Relaxed point defects in DyAl3C3 (Pbca)

Each is one defect in a periodic cell, named by the atoms that it adds and removes. Nearby atoms may have rearranged, and its site needn't be the most stable one. Unless it was free, the lattice is the bulk crystal's, which may come from another functional.

One interstitial C atom (Al48C49Dy16, charge -2), loosely relaxed in r2SCAN+rVV10:
113
Lattice="6.8325 -5.9134 0 6.8325 5.9134 0 0 0 17.2336" pbc="T T T"
Dy 2.559 -1.498 0.034
Dy 5.962 -1.47 0.049
Dy 11.064 1.47 0.018
Dy 5.974 4.43 0.037
Dy 4.297 1.478 0.109
Dy 7.585 -4.514 0.198
C 9.382 0.498 1.608
C 7.693 3.428 1.58
C 4.242 -2.473 1.668
C 7.657 -2.47 1.75
C 4.267 3.448 1.738
C 2.542 0.456 1.79
C 5.984 0.5 1.758
C 12.776 0.467 1.802
Al 9.377 -3.466 2.313
Al 5.914 -3.432 2.349
Al 4.256 -0.539 2.331
Al 7.728 -0.489 2.31
Al 11.027 -0.495 2.319
Al 9.353 2.44 2.346
Al 6.04 2.487 2.339
Al 0.855 -0.61 2.362
Al 7.675 -2.467 4.143
Al 2.552 0.487 4.136
Al 5.973 0.487 4.122
Al 12.797 0.479 4.096
Al 4.263 3.442 4.151
C 5.966 -3.461 4.336
C 9.385 -3.454 4.326
Al 4.259 -2.467 4.326
C 0.842 -0.504 4.347
C 4.266 -0.499 4.333
C 7.678 -0.497 4.327
C 11.089 -0.504 4.331
C 5.972 2.457 4.333
C 9.382 2.456 4.344
Al 9.386 0.484 4.401
Al 7.675 3.444 4.559
Al 5.991 -3.469 6.31
Al 9.393 -3.445 6.302
Al 4.271 -0.468 6.309
Al 7.641 -0.506 6.308
Al 11.144 -0.511 6.307
Al 0.85 -0.422 6.319
Al 5.914 2.424 6.313
Al 9.43 2.455 6.334
C 7.677 3.453 6.938
C 4.28 -2.464 7.04
C 9.402 0.488 7.001
C 7.678 -2.46 7.075
C 2.567 0.509 7.079
C 5.961 0.489 7.097
C 12.812 0.495 7.108
C 4.274 3.446 7.091
Dy 7.708 -4.412 8.623
Dy 2.567 -1.453 8.606
Dy 5.982 -1.484 8.626
Dy 9.391 -1.467 8.591
Dy 4.254 1.478 8.646
Dy 7.686 1.484 8.609
Dy 11.111 1.476 8.642
Dy 5.993 4.435 8.618
C 9.401 -3.439 10.225
C 0.882 -0.491 10.181
C 7.699 -0.479 10.18
C 9.393 2.475 10.154
C 4.257 -0.496 10.302
C 11.108 -0.474 10.316
C 6.01 2.457 10.312
C 5.991 -3.446 10.35
Al 4.208 -2.47 10.945
Al 7.748 -2.414 10.94
Al 6.008 0.446 10.932
Al 9.341 0.549 10.939
Al 12.895 0.46 10.931
Al 4.257 3.441 10.906
Al 7.766 3.49 10.947
Al 2.528 0.519 10.985
Al 5.982 -3.442 12.67
Al 11.122 -0.449 12.669
Al 6.015 2.467 12.68
C 4.28 -2.463 12.942
C 7.677 -2.436 12.922
Al 4.272 -0.487 12.858
C 5.977 0.509 12.924
C 9.407 0.5 12.929
C 12.824 0.518 12.929
C 7.712 3.447 12.936
C 4.356 3.505 12.864
C 2.563 0.523 12.993
Al 9.451 -3.378 13.077
Al 7.688 -0.458 13.084
Al 0.841 -0.495 13.164
Al 9.411 2.464 13.171
Al 4.537 3.669 14.818
Al 4.339 -2.461 14.949
Al 7.484 -2.389 14.885
Al 9.462 0.437 14.93
Al 5.913 0.547 14.926
Al 12.79 0.568 14.939
Al 7.628 3.381 14.943
Al 2.577 0.297 14.976
C 9.529 -3.011 15.122
C 0.802 -0.568 15.508
C 7.647 -0.48 15.534
C 9.411 2.423 15.532
C 4.289 -0.536 15.648
C 5.997 -3.449 15.732
C 11.166 -0.442 15.697
C 5.952 2.447 15.676
C 2.406 2.013 16.08
Dy 9.397 -1.573 17.181
Dy 7.69 1.447 17.211

One interstitial C atom (Al48C49Dy16, charge +1, atomic moments summing to 0.6 μB), loosely relaxed in r2SCAN+rVV10:
113
Lattice="6.8325 -5.9134 0 6.8325 5.9134 0 0 0 17.2336" pbc="T T T"
Dy 5.955 -1.472 0.004
Dy 9.397 -1.488 0.023
Dy 2.565 -1.515 0.051
Dy 5.97 4.405 0.052
C 7.688 -2.979 1.455
C 2.585 0.429 1.52
C 12.772 0.425 1.522
C 5.964 0.561 1.521
C 9.409 0.573 1.525
C 4.306 -2.464 1.716
C 4.23 3.44 1.72
C 7.683 3.451 1.724
C 7.688 -1.821 1.983
Al 5.854 -3.664 2.344
Al 0.85 -0.439 2.329
Al 4.308 -0.433 2.338
Al 11.062 -0.433 2.339
Al 2.689 2.246 2.348
Al 5.95 2.43 2.321
Al 9.425 2.436 2.322
Al 7.692 -0.009 2.478
Al 4.279 -2.434 4.141
Al 4.261 3.478 4.138
Al 7.686 3.461 4.095
C 5.992 -3.44 4.303
C 9.378 -3.439 4.305
C 0.853 -0.489 4.322
C 4.275 -0.471 4.33
C 11.097 -0.473 4.33
C 5.969 2.49 4.327
C 9.403 2.492 4.329
Al 7.684 -2.393 4.399
C 7.688 -0.396 4.401
Al 2.553 0.49 4.564
Al 5.949 0.537 4.628
Al 9.426 0.539 4.629
Al 12.819 0.489 4.562
Al 5.945 -3.392 6.307
Al 9.427 -3.389 6.309
Al 0.852 -0.566 6.323
Al 4.263 -0.561 6.332
Al 11.113 -0.562 6.332
Al 5.984 2.572 6.316
Al 9.389 2.574 6.318
Al 7.687 -0.488 6.372
C 2.564 0.494 6.913
C 5.966 0.515 6.936
C 9.409 0.515 6.933
C 12.809 0.495 6.917
C 7.686 -2.448 6.99
C 4.272 -2.452 7.102
C 4.272 3.461 7.103
C 7.687 3.466 7.119
Dy 7.687 -4.443 8.566
Dy 4.274 1.47 8.584
Dy 7.688 1.488 8.595
Dy 11.101 1.47 8.584
Dy 2.561 -1.479 8.691
Dy 5.975 -1.483 8.686
Dy 9.4 -1.48 8.685
Dy 5.981 4.431 8.693
C 5.985 -3.468 10.131
C 9.388 -3.469 10.125
C 5.977 2.446 10.146
C 9.396 2.445 10.144
C 0.855 -0.501 10.291
C 4.274 -0.507 10.321
C 7.688 -0.508 10.304
C 11.1 -0.506 10.319
Al 4.274 -2.562 10.943
Al 7.69 -2.557 10.945
Al 2.551 0.544 10.928
Al 5.986 0.544 10.929
Al 9.39 0.545 10.931
Al 12.823 0.543 10.927
Al 4.265 3.352 10.943
Al 7.688 3.368 10.947
Al 4.276 -0.528 12.683
Al 7.688 -0.528 12.717
Al 11.098 -0.528 12.688
Al 0.855 -0.528 12.757
C 4.275 -2.494 12.922
C 7.689 -2.495 12.925
C 2.569 0.458 12.915
C 5.981 0.459 12.921
C 9.394 0.458 12.923
C 12.807 0.46 12.916
C 4.269 3.42 12.92
C 7.688 3.415 12.919
Al 5.982 -3.484 13.147
Al 5.976 2.43 13.132
Al 9.399 2.428 13.138
Al 9.396 -3.486 13.162
Al 4.269 -2.436 14.914
Al 7.688 -2.43 14.92
Al 2.596 0.362 14.885
Al 5.978 0.395 14.901
Al 9.396 0.388 14.905
Al 12.775 0.366 14.886
Al 4.276 3.482 14.913
Al 7.687 3.456 14.91
C 5.982 -3.489 15.511
C 9.401 -3.495 15.488
C 5.977 2.426 15.515
C 9.4 2.424 15.509
C 0.858 -0.577 15.651
C 4.284 -0.544 15.723
C 7.687 -0.538 15.72
C 11.095 -0.545 15.721
Dy 7.678 -4.577 17.044
Dy 11.096 1.449 17.174
Dy 4.26 1.464 17.168
Dy 7.683 1.475 17.165

One interstitial C atom (Al48C49Dy16, charge +3, atomic moments summing to 0.5 μB), loosely relaxed in r2SCAN+rVV10:
113
Lattice="6.8325 -5.9134 0 6.8325 5.9134 0 0 0 17.2336" pbc="T T T"
C 7.668 -2.437 1.55
C 2.474 0.488 1.521
C 4.176 3.298 1.524
C 7.795 3.448 1.523
C 9.393 0.473 1.559
C 5.585 0.971 1.587
C 4.304 -2.415 1.701
C 12.804 0.459 1.684
C 4.931 2.184 1.654
Al 6.02 -3.419 2.33
Al 0.9 -0.541 2.345
Al 4.112 -0.4 2.335
Al 11.067 -0.43 2.347
Al 9.431 2.449 2.339
Al 9.235 -3.557 2.352
Al 7.973 -0.646 2.438
Al 6.634 2.414 2.643
Al 4.296 -2.442 4.14
Al 12.829 0.487 4.162
C 5.984 -3.457 4.322
C 9.414 -3.448 4.319
C 0.867 -0.486 4.346
C 4.276 -0.474 4.317
C 7.702 -0.496 4.343
C 11.117 -0.517 4.311
C 9.419 2.471 4.341
C 6.058 2.476 4.43
Al 2.564 0.497 4.548
Al 4.308 3.427 4.497
Al 7.683 -2.482 4.564
Al 5.982 0.482 4.602
Al 9.422 0.505 4.56
Al 7.765 3.504 4.748
Al 5.921 -3.481 6.314
Al 9.417 -3.443 6.337
Al 4.26 -0.569 6.326
Al 11.177 -0.483 6.322
Al 0.797 -0.405 6.348
Al 9.504 2.475 6.35
Al 7.711 -0.504 6.355
Al 5.994 2.467 6.392
C 7.691 -2.475 6.936
C 2.56 0.495 6.94
C 5.989 0.472 6.929
C 9.427 0.491 6.937
C 7.72 3.473 6.944
C 4.29 3.458 6.963
C 4.287 -2.471 7.112
C 12.803 0.507 7.1
Dy 7.684 -4.433 8.634
Dy 2.551 -1.477 8.645
Dy 5.978 -1.491 8.644
Dy 9.409 -1.485 8.635
Dy 4.267 1.456 8.607
Dy 7.693 1.464 8.637
Dy 11.106 1.477 8.651
Dy 5.977 4.434 8.659
C 9.399 -3.459 10.123
C 4.261 -0.489 10.126
C 5.965 2.443 10.133
C 7.685 -0.5 10.244
C 9.373 2.459 10.216
C 5.974 -3.444 10.255
C 0.843 -0.504 10.283
C 11.091 -0.51 10.263
Al 7.728 -2.498 10.919
Al 4.24 -2.419 10.925
Al 2.602 0.514 10.921
Al 5.921 0.5 10.919
Al 9.382 0.501 10.912
Al 12.793 0.5 10.907
Al 4.255 3.384 10.923
Al 7.644 3.391 10.921
Al 0.826 -0.509 12.686
Al 7.667 -0.504 12.748
Al 11.085 -0.504 12.747
Al 5.955 -3.454 12.764
C 4.245 -2.478 12.901
C 7.66 -2.467 12.897
C 2.53 0.48 12.886
C 5.958 0.479 12.892
C 9.375 0.482 12.901
C 12.79 0.488 12.899
Al 9.37 2.454 12.857
C 4.247 3.441 12.895
C 7.662 3.439 12.901
Al 9.366 -3.46 13.105
Al 4.243 -0.507 13.112
Al 5.954 2.45 13.053
Al 2.391 0.408 14.836
Al 4.245 -2.541 14.887
Al 7.587 -2.455 14.88
Al 6.031 0.444 14.861
Al 9.379 0.476 14.881
Al 12.779 0.476 14.883
Al 4.259 3.53 14.863
Al 7.684 3.474 14.884
C 9.317 -3.46 15.459
C 4.23 -0.531 15.456
C 5.949 2.447 15.516
C 9.36 2.439 15.639
C 5.931 -3.452 15.681
C 0.792 -0.521 15.687
C 7.653 -0.508 15.673
C 11.081 -0.499 15.675
Dy 4.121 1.409 16.851
Dy 9.34 -1.488 17.149
Dy 7.634 -4.476 17.216
Dy 2.56 -1.497 17.22
Dy 5.938 -1.504 17.199
Dy 11.089 1.443 17.217
Dy 7.68 1.483 17.155
Dy 5.971 4.389 17.214

One interstitial C atom (Al48C49Dy16, charge -1, atomic moments summing to 0.6 μB), loosely relaxed in r2SCAN+rVV10:
113
Lattice="6.8325 -5.9134 0 6.8325 5.9134 0 0 0 17.2336" pbc="T T T"
Dy 2.559 -1.506 0.033
Dy 11.064 1.466 0.018
Dy 5.974 4.428 0.039
Dy 5.966 -1.481 0.052
Dy 4.296 1.461 0.115
Dy 7.583 -4.523 0.201
C 4.239 -2.477 1.643
C 9.375 0.487 1.589
C 7.688 3.423 1.575
C 7.653 -2.47 1.74
C 5.974 0.494 1.74
C 4.261 3.446 1.708
C 2.538 0.448 1.763
C 12.772 0.463 1.798
Al 9.378 -3.461 2.315
Al 4.251 -0.554 2.341
Al 7.726 -0.49 2.32
Al 11.022 -0.5 2.329
Al 9.357 2.437 2.35
Al 6.031 2.49 2.342
Al 5.909 -3.426 2.353
Al 0.854 -0.616 2.369
Al 5.971 0.485 4.138
Al 12.795 0.476 4.1
Al 7.671 -2.472 4.164
Al 2.55 0.484 4.159
Al 4.261 3.438 4.188
C 5.964 -3.465 4.339
C 9.383 -3.457 4.325
C 0.841 -0.507 4.346
C 4.264 -0.502 4.333
C 7.676 -0.5 4.328
C 11.086 -0.508 4.333
C 5.971 2.454 4.335
C 9.382 2.452 4.346
Al 4.258 -2.472 4.383
Al 9.384 0.481 4.44
Al 7.675 3.44 4.566
Al 5.998 -3.475 6.313
Al 9.391 -3.447 6.304
Al 4.269 -0.463 6.31
Al 7.635 -0.513 6.308
Al 11.149 -0.513 6.31
Al 0.848 -0.425 6.317
Al 5.916 2.421 6.317
Al 9.424 2.455 6.339
C 7.677 3.453 6.938
C 4.28 -2.464 7.023
C 9.401 0.484 6.987
C 7.679 -2.463 7.076
C 2.566 0.508 7.074
C 5.961 0.485 7.094
C 12.814 0.493 7.107
C 4.274 3.444 7.085
Dy 7.707 -4.418 8.623
Dy 2.568 -1.451 8.607
Dy 5.982 -1.483 8.627
Dy 9.393 -1.465 8.591
Dy 4.256 1.474 8.645
Dy 7.684 1.481 8.609
Dy 11.113 1.472 8.639
Dy 5.995 4.437 8.618
C 9.402 -3.436 10.223
C 0.882 -0.489 10.185
C 7.7 -0.479 10.185
C 9.394 2.476 10.153
C 5.991 -3.443 10.345
C 4.258 -0.494 10.312
C 11.11 -0.47 10.314
C 6.012 2.458 10.31
Al 4.21 -2.472 10.943
Al 7.749 -2.416 10.939
Al 6.012 0.45 10.931
Al 12.896 0.466 10.928
Al 9.344 0.551 10.934
Al 4.259 3.444 10.903
Al 7.768 3.491 10.944
Al 2.527 0.525 10.982
Al 5.984 -3.439 12.671
Al 11.122 -0.445 12.653
Al 6.017 2.469 12.671
Al 4.274 -0.483 12.824
C 4.281 -2.458 12.941
C 7.682 -2.433 12.921
C 5.979 0.512 12.926
C 9.409 0.503 12.929
C 12.825 0.521 12.928
C 4.362 3.512 12.857
C 7.713 3.451 12.934
Al 7.691 -0.456 13.048
C 2.567 0.525 12.993
Al 9.459 -3.377 13.064
Al 0.845 -0.489 13.127
Al 9.412 2.468 13.156
Al 4.549 3.68 14.803
Al 4.336 -2.45 14.941
Al 7.477 -2.384 14.877
Al 9.459 0.434 14.928
Al 5.912 0.542 14.927
Al 12.796 0.564 14.938
Al 7.631 3.39 14.937
Al 2.572 0.3 14.976
C 9.55 -3.015 15.105
C 0.807 -0.566 15.539
C 9.411 2.43 15.54
C 7.652 -0.487 15.566
C 5.998 -3.441 15.731
C 4.286 -0.527 15.678
C 11.172 -0.44 15.709
C 5.952 2.457 15.686
C 2.393 2.058 16.086
Dy 9.397 -1.564 17.176
Dy 7.692 1.449 17.216

One interstitial Dy atom (Al48C48Dy17, charge +3), relaxed in r2SCAN+rVV10:
113
Lattice="6.8325 -5.9134 0 6.8325 5.9134 0 0 0 17.2336" pbc="T T T"
Dy 7.685 1.444 0.002
C 7.702 -2.464 1.526
C 4.143 -2.401 1.46
C 2.55 0.498 1.54
C 12.823 0.503 1.543
C 7.688 3.348 1.453
C 4.396 3.518 1.458
C 5.957 0.484 1.723
C 9.416 0.487 1.718
Al 5.626 -3.272 2.272
Al 9.73 -3.241 2.27
Al 7.692 -0.579 2.307
Al 4.17 -0.504 2.314
Al 11.198 -0.5 2.311
Al 5.998 2.519 2.298
Al 9.373 2.517 2.299
Al 7.687 5.065 2.254
Dy 7.688 -4.418 3.103
Al 5.982 0.508 4.019
Al 9.393 0.51 4.025
C 5.967 -3.45 4.312
C 9.405 -3.449 4.315
C 0.855 -0.507 4.311
C 4.333 -0.522 4.335
C 11.041 -0.524 4.333
C 7.687 -0.419 4.327
C 5.973 2.466 4.311
C 9.401 2.467 4.314
Al 4.24 -2.457 4.608
Al 7.686 3.407 4.596
Al 4.302 3.454 4.607
Al 2.701 0.407 4.736
Al 12.675 0.404 4.733
Al 7.687 -2.286 4.751
Al 4.439 -0.48 6.35
Al 10.939 -0.481 6.35
Al 7.686 -0.302 6.33
Al 5.977 2.371 6.326
Al 9.397 2.372 6.327
Al 5.969 -3.446 6.369
Al 9.405 -3.445 6.374
Al 0.853 -0.521 6.364
C 4.285 -2.467 6.927
C 7.685 -2.424 6.878
C 2.591 0.48 6.881
C 12.783 0.479 6.881
C 4.26 3.445 6.925
C 7.686 3.424 6.907
C 6.002 0.512 7.155
C 9.375 0.513 7.15
Dy 2.582 -1.496 8.604
Dy 5.96 4.41 8.613
Dy 7.685 -4.445 8.692
Dy 5.997 -1.473 8.663
Dy 9.376 -1.469 8.655
Dy 4.279 1.475 8.68
Dy 7.687 1.491 8.705
Dy 11.097 1.475 8.677
C 0.855 -0.495 10.093
C 4.26 -0.497 10.133
C 11.108 -0.498 10.129
C 9.384 -3.459 10.19
C 7.689 -0.497 10.235
C 9.407 2.48 10.195
C 5.989 -3.46 10.257
C 5.967 2.478 10.253
Al 7.711 -2.463 10.932
Al 4.245 -2.426 10.929
Al 12.815 0.425 10.932
Al 2.556 0.456 10.937
Al 5.948 0.466 10.934
Al 9.428 0.49 10.941
Al 4.249 3.487 10.93
Al 7.71 3.498 10.927
Al 5.978 -3.455 12.759
Al 5.978 2.469 12.79
Al 9.394 -3.452 12.925
C 4.276 -2.46 12.902
C 7.684 -2.465 12.907
Al 7.686 -0.491 12.863
C 2.563 0.492 12.905
C 5.978 0.498 12.9
C 9.396 0.495 12.905
C 12.811 0.491 12.9
Al 9.397 2.468 12.943
C 4.267 3.453 12.903
C 7.687 3.456 12.897
Al 0.853 -0.492 13.142
Al 4.274 -0.492 13.088
Al 11.101 -0.493 13.106
Al 4.3 -2.505 14.884
Al 7.665 -2.463 14.885
Al 2.578 0.533 14.894
Al 6.016 0.523 14.882
Al 9.353 0.502 14.887
Al 12.801 0.561 14.885
Al 4.287 3.4 14.885
Al 7.666 3.386 14.88
C 0.852 -0.489 15.473
C 4.285 -0.492 15.517
C 11.095 -0.492 15.507
C 9.401 -3.442 15.6
C 7.683 -0.495 15.613
C 5.985 2.448 15.64
C 9.389 2.452 15.581
C 5.972 -3.441 15.663
Dy 2.557 -1.474 17.108
Dy 5.986 4.445 17.115
Dy 7.688 -4.426 17.167
Dy 5.978 -1.465 17.173
Dy 9.398 -1.468 17.154
Dy 4.287 1.458 17.197
Dy 11.085 1.46 17.186

One interstitial Al atom (Al49C48Dy16, charge +3), loosely relaxed in r2SCAN+rVV10:
113
Lattice="6.8325 -5.9134 0 6.8325 5.9134 0 0 0 17.2336" pbc="T T T"
Dy 7.688 -4.421 0.045
Dy 7.689 1.464 0.021
C 4.208 -2.419 1.5
C 7.689 3.417 1.498
C 4.327 3.494 1.496
C 7.693 -2.527 1.614
C 2.504 0.53 1.636
C 12.869 0.533 1.637
C 5.964 0.492 1.714
C 9.409 0.485 1.703
Al 5.787 -3.327 2.258
Al 9.584 -3.332 2.259
Al 0.858 -0.695 2.251
Al 7.69 -0.586 2.318
Al 4.188 -0.507 2.327
Al 11.18 -0.505 2.323
Al 5.986 2.539 2.297
Al 9.389 2.531 2.299
Al 7.689 -4.43 3.282
Al 5.988 0.52 4.023
Al 9.386 0.52 4.029
C 6.078 -3.515 4.269
C 9.297 -3.514 4.274
C 4.342 -0.529 4.323
C 11.032 -0.529 4.32
C 0.854 -0.392 4.273
C 7.687 -0.427 4.32
C 5.964 2.485 4.292
C 9.41 2.485 4.295
Al 4.298 -2.484 4.537
Al 4.245 3.429 4.532
Al 7.687 3.463 4.514
Al 7.688 -2.313 4.695
Al 2.689 0.407 4.669
Al 12.685 0.405 4.666
Al 0.854 -0.49 6.344
Al 4.426 -0.488 6.325
Al 10.951 -0.492 6.322
Al 7.686 -0.321 6.317
Al 5.974 2.393 6.295
Al 9.396 2.397 6.296
Al 5.994 -3.473 6.351
Al 9.379 -3.465 6.356
C 4.307 -2.482 6.884
C 7.681 -2.427 6.866
C 2.595 0.474 6.872
C 12.781 0.469 6.879
C 4.238 3.431 6.886
C 7.685 3.452 6.869
C 5.999 0.515 7.128
C 9.379 0.52 7.118
Dy 2.586 -1.488 8.59
Dy 5.998 -1.471 8.649
Dy 9.373 -1.467 8.634
Dy 5.955 4.409 8.6
Dy 7.684 -4.445 8.699
Dy 4.284 1.468 8.666
Dy 7.687 1.492 8.681
Dy 11.092 1.466 8.663
C 0.855 -0.497 10.085
C 4.26 -0.496 10.136
C 11.103 -0.502 10.127
C 9.384 -3.455 10.173
C 7.691 -0.495 10.205
C 9.404 2.479 10.217
C 5.99 -3.46 10.26
C 5.97 2.473 10.253
Al 7.717 -2.452 10.934
Al 4.257 -2.424 10.921
Al 12.812 0.423 10.93
Al 2.555 0.467 10.938
Al 5.96 0.458 10.933
Al 9.418 0.472 10.936
Al 4.244 3.48 10.926
Al 7.698 3.505 10.919
Al 5.979 -3.455 12.759
Al 5.976 2.469 12.777
Al 9.395 2.468 12.847
C 4.275 -2.46 12.906
C 7.684 -2.464 12.916
Al 7.686 -0.492 12.934
C 2.56 0.493 12.913
C 5.976 0.497 12.91
C 9.397 0.496 12.914
C 12.813 0.492 12.907
C 4.268 3.456 12.909
C 7.686 3.454 12.901
Al 9.394 -3.45 12.965
Al 4.269 -0.491 13.078
Al 11.105 -0.489 13.109
Al 0.853 -0.495 13.153
Al 4.287 -2.511 14.893
Al 7.66 -2.483 14.907
Al 2.565 0.527 14.915
Al 6.002 0.53 14.9
Al 9.364 0.518 14.905
Al 12.815 0.566 14.906
Al 4.294 3.411 14.898
Al 7.675 3.379 14.89
C 0.852 -0.499 15.493
C 11.104 -0.485 15.54
C 9.403 -3.444 15.602
C 4.276 -0.49 15.555
C 7.68 -0.494 15.615
C 9.389 2.451 15.633
C 5.973 -3.441 15.685
C 5.983 2.453 15.667
Dy 2.559 -1.498 17.128
Dy 5.986 4.431 17.141
Dy 5.962 -1.462 17.177
Dy 9.407 -1.471 17.158
Dy 4.283 1.479 17.208
Dy 11.085 1.483 17.205

C in place of one Dy atom (Al48C49Dy15, charge +1), loosely relaxed in r2SCAN+rVV10:
112
Lattice="6.8325 -5.9134 0 6.8325 5.9134 0 0 0 17.2336" pbc="T T T"
Dy 4.163 1.418 0.032
Dy 7.669 1.438 0.023
Dy 5.885 4.295 0.033
Dy 2.574 -1.473 0.1
C 6.46 -5.24 1.121
C 6.018 0.497 1.531
C 9.416 0.493 1.522
C 4.337 -2.519 1.647
C 4.249 3.434 1.584
C 7.686 3.456 1.716
C 7.738 -2.355 1.791
C 2.719 0.438 1.819
Al 6.126 -3.439 2.241
Al 9.364 -3.478 2.291
Al 0.969 -0.446 2.295
Al 5.938 2.393 2.34
Al 9.447 2.375 2.32
Al 10.745 -0.675 2.415
Al 4.437 -0.494 2.35
Al 7.694 -0.41 2.354
Al 4.309 -2.498 4.148
Al 7.719 -2.442 4.079
Al 2.635 0.472 4.077
Al 7.694 3.452 4.056
C 6.013 -3.495 4.258
C 9.406 -3.471 4.319
C 0.871 -0.49 4.284
C 4.33 -0.534 4.338
C 7.706 -0.475 4.347
C 11.1 -0.51 4.309
C 5.997 2.455 4.324
C 9.409 2.471 4.309
Al 4.279 3.402 4.432
Al 6.001 0.489 4.578
Al 9.388 0.521 4.601
Al 12.83 0.471 4.581
Al 9.349 -3.492 6.291
Al 5.995 -3.388 6.277
Al 7.689 -0.577 6.323
Al 0.939 -0.531 6.295
Al 4.227 -0.534 6.308
Al 11.105 -0.533 6.331
Al 6.04 2.52 6.313
Al 9.398 2.559 6.302
C 5.989 0.501 6.936
C 9.401 0.501 6.907
C 12.821 0.486 6.891
C 4.287 3.441 6.994
C 4.267 -2.461 7.08
C 7.682 -2.483 7.086
C 2.572 0.472 7.099
C 7.707 3.467 7.115
Dy 7.683 -4.433 8.601
Dy 5.98 -1.479 8.623
Dy 9.383 -1.492 8.626
Dy 4.273 1.476 8.583
Dy 7.692 1.469 8.584
Dy 11.098 1.486 8.592
Dy 5.981 4.448 8.643
Dy 2.574 -1.461 8.667
C 5.966 -3.444 10.13
C 9.384 -3.439 10.124
C 7.682 -0.501 10.15
C 4.271 -0.471 10.306
C 11.088 -0.48 10.267
C 5.975 2.463 10.285
C 9.388 2.451 10.3
C 0.837 -0.475 10.355
Al 4.324 -2.475 10.921
Al 9.337 0.449 10.924
Al 6.024 0.459 10.924
Al 2.562 0.591 10.944
Al 12.777 0.586 10.938
Al 4.202 3.437 10.913
Al 7.677 3.44 10.901
Al 7.674 -2.475 10.953
Al 0.832 -0.478 12.655
Al 4.232 -0.471 12.745
Al 5.944 2.464 12.708
Al 9.401 2.462 12.686
Al 11.101 -0.482 12.784
C 7.667 -2.455 12.927
C 4.227 -2.43 12.893
C 5.957 0.499 12.927
C 9.378 0.496 12.925
C 12.805 0.515 12.949
C 4.273 3.471 12.886
C 7.673 3.453 12.923
C 2.52 0.511 12.967
Al 7.665 -0.504 13.108
Al 5.935 -3.397 13.175
Al 9.39 -3.407 13.175
Al 7.674 3.126 14.83
Al 4.146 -2.37 14.881
Al 5.888 0.515 14.916
Al 9.423 0.507 14.91
Al 12.738 0.584 14.936
Al 4.336 3.507 14.871
Al 7.655 -2.533 14.956
Al 2.537 0.596 14.976
C 5.846 -3.356 15.416
C 9.46 -3.359 15.43
C 7.656 -0.493 15.577
C 4.179 -0.46 15.718
C 11.124 -0.474 15.684
C 5.978 2.481 15.677
C 9.365 2.494 15.7
C 0.793 -0.047 16.071
C 7.145 -5.421 17.21
Dy 9.331 -1.569 17.163
Dy 6.008 -1.545 17.197
Dy 11.114 1.484 17.169

C in place of one Dy atom (Al48C49Dy15, charge -1), loosely relaxed in r2SCAN+rVV10:
112
Lattice="6.8325 -5.9134 0 6.8325 5.9134 0 0 0 17.2336" pbc="T T T"
Dy 4.218 1.491 0.021
Dy 5.915 4.375 0.047
Dy 2.579 -1.431 0.093
C 6.424 -5.223 1.138
C 6.02 0.488 1.508
C 9.394 0.515 1.514
C 4.338 -2.514 1.654
C 4.214 3.391 1.716
C 7.682 3.449 1.71
C 7.73 -2.345 1.789
C 2.686 0.403 1.823
Al 6.143 -3.46 2.224
Al 9.314 -3.533 2.252
Al 10.913 -0.569 2.305
Al 0.943 -0.462 2.289
Al 4.426 -0.482 2.332
Al 7.707 -0.392 2.338
Al 5.983 2.366 2.309
Al 9.422 2.386 2.301
Al 4.313 -2.499 4.102
Al 7.724 -2.434 4.05
Al 2.625 0.468 4.062
Al 4.259 3.414 4.079
Al 7.688 3.449 4.077
C 6.018 -3.488 4.251
C 9.399 -3.474 4.302
C 0.868 -0.494 4.282
C 4.328 -0.534 4.325
C 7.706 -0.469 4.334
C 11.117 -0.501 4.276
C 5.984 2.457 4.304
C 9.411 2.47 4.297
Al 5.998 0.494 4.581
Al 9.407 0.509 4.556
Al 12.831 0.476 4.582
Al 9.393 -3.463 6.273
Al 5.998 -3.377 6.268
Al 7.697 -0.571 6.313
Al 11.11 -0.579 6.302
Al 0.939 -0.528 6.289
Al 4.226 -0.537 6.299
Al 9.403 2.549 6.288
Al 5.986 2.55 6.293
C 5.98 0.504 6.91
C 9.409 0.493 6.893
C 12.826 0.486 6.878
C 4.272 -2.46 7.072
C 7.689 -2.475 7.084
C 2.576 0.48 7.088
C 4.286 3.447 7.095
C 7.698 3.468 7.085
Dy 7.686 -4.424 8.585
Dy 5.978 -1.483 8.643
Dy 9.386 -1.485 8.643
Dy 4.276 1.476 8.586
Dy 7.688 1.472 8.57
Dy 11.098 1.48 8.573
Dy 2.573 -1.472 8.665
Dy 5.984 4.441 8.661
C 5.958 -3.446 10.135
C 9.385 -3.44 10.135
C 7.68 -0.495 10.16
C 9.383 2.444 10.161
C 4.266 -0.484 10.325
C 11.089 -0.476 10.286
C 5.988 2.459 10.287
C 0.847 -0.482 10.37
Al 4.26 -2.524 10.94
Al 6.027 0.466 10.934
Al 9.334 0.511 10.943
Al 2.563 0.59 10.949
Al 12.778 0.585 10.94
Al 4.217 3.429 10.927
Al 7.725 3.4 10.936
Al 7.673 -2.476 10.963
Al 0.835 -0.477 12.649
Al 4.231 -0.483 12.736
Al 11.098 -0.483 12.79
Al 5.952 2.457 12.778
C 7.667 -2.464 12.938
C 4.221 -2.44 12.909
C 5.956 0.487 12.936
C 9.373 0.492 12.939
C 4.272 3.467 12.901
C 2.525 0.507 12.975
C 12.805 0.513 12.951
C 7.662 3.467 12.957
Al 7.661 -0.513 13.146
Al 9.38 2.466 13.108
Al 5.935 -3.404 13.196
Al 9.391 -3.415 13.196
Al 4.185 -2.351 14.915
Al 5.865 0.489 14.931
Al 9.418 0.455 14.931
Al 12.754 0.562 14.945
Al 7.564 3.283 14.924
Al 4.333 3.497 14.899
Al 7.66 -2.547 14.984
Al 2.53 0.583 15
C 5.859 -3.371 15.419
C 9.459 -3.369 15.443
C 9.354 2.469 15.534
C 7.665 -0.517 15.568
C 4.187 -0.484 15.726
C 11.131 -0.485 15.68
C 5.929 2.409 15.657
C 0.809 -0.081 16.062
C 7.138 -5.426 17.213
Dy 9.355 -1.562 17.211
Dy 6.003 -1.526 17.214
Dy 7.673 1.471 17.214
Dy 11.119 1.488 17.179
